Relaxed structures: In0.5625Ga0.4375As/AlAs on In0.375Al0.625As(001)

Each layer is strained to the substrate's lattice, and an alloy is one quasirandom cell.

A superlattice of the two layers (Al24As48Ga11In13), relaxed in r2SCAN:
96
Lattice="8.235 0 0 0 8.235 0 0 0 34.4215" pbc="T T T"
Ga 4.136 4.136 0.795
In 8.215 4.131 0.784
In 4.136 8.22 0.846
In 8.21 8.217 0.844
As 2.149 4.197 2.234
As 6.087 4.117 2.31
As 2.055 8.145 2.407
As 6.173 0.008 2.482
In 2.072 2.113 3.813
Ga 6.158 2.12 3.785
Ga 2.073 6.113 3.76
Ga 6.16 6.123 3.764
As 8.231 6.072 5.132
As 4.119 6.084 5.155
As 4.231 2.156 5.282
As 8.118 2.164 5.256
Ga 4.155 4.161 6.679
Ga 8.194 4.159 6.674
In 4.154 8.198 6.696
In 8.19 8.198 6.696
As 2.059 4.128 8
As 6.174 4.226 8.123
As 2.066 0.011 8.22
As 6.16 8.133 8.34
In 2.086 2.139 9.709
In 6.158 2.125 9.716
In 2.083 6.116 9.704
Ga 6.163 6.115 9.705
As 8.132 6.142 11.138
As 4.231 6.058 11.228
As 0.006 2.077 11.263
As 4.121 2.185 11.356
Ga 4.167 4.165 12.804
In 8.201 4.153 12.808
In 4.158 8.199 12.751
In 8.19 8.186 12.759
As 2.161 4.238 14.228
As 2.06 8.115 14.286
As 6.17 0 14.415
As 6.088 4.123 14.359
In 2.078 2.074 15.701
Ga 2.081 6.161 15.745
Ga 6.154 2.072 15.765
Ga 6.157 6.167 15.766
As 0.005 6.158 17.131
As 4.196 2.057 17.24
As 8.155 2.073 17.196
As 4.115 6.176 17.173
Al 8.221 8.219 18.522
Al 4.131 4.13 18.566
Al 8.22 4.129 18.55
Al 4.131 8.22 18.564
As 2.054 4.116 19.918
As 6.18 4.133 19.949
As 2.049 8.233 19.907
As 6.186 8.215 19.938
Al 2.054 2.055 21.295
Al 6.179 2.055 21.301
Al 2.054 6.176 21.298
Al 6.179 6.176 21.331
As 0.001 2.056 22.681
As 4.115 2.055 22.676
As 0.008 6.175 22.693
As 4.109 6.176 22.687
Al 0.002 0 24.062
Al 4.114 0 24.062
Al 0.002 4.113 24.062
Al 4.114 4.114 24.062
As 2.057 -0.001 25.44
As 2.056 4.114 25.443
As 6.178 4.116 25.439
As 6.176 8.233 25.436
Al 2.055 2.055 26.817
Al 6.179 2.055 26.816
Al 2.055 6.176 26.818
Al 6.179 6.177 26.818
As 0.001 2.05 28.202
As 4.116 2.057 28.183
As 0 6.182 28.207
As 4.116 6.175 28.188
Al 0.002 0.002 29.602
Al 4.115 0.002 29.561
Al 0.002 4.113 29.57
Al 4.115 4.113 29.559
As 2.063 4.114 30.944
As 6.171 4.108 30.932
As 2.083 0.002 30.97
As 6.152 0.007 30.957
Al 2.08 2.07 32.344
Al 6.155 2.07 32.338
Al 2.081 6.164 32.333
Al 6.157 6.164 32.304
As 8.221 6.191 33.62
As 8.233 2.041 33.654
As 4.136 6.095 33.72
As 4.119 2.141 33.754
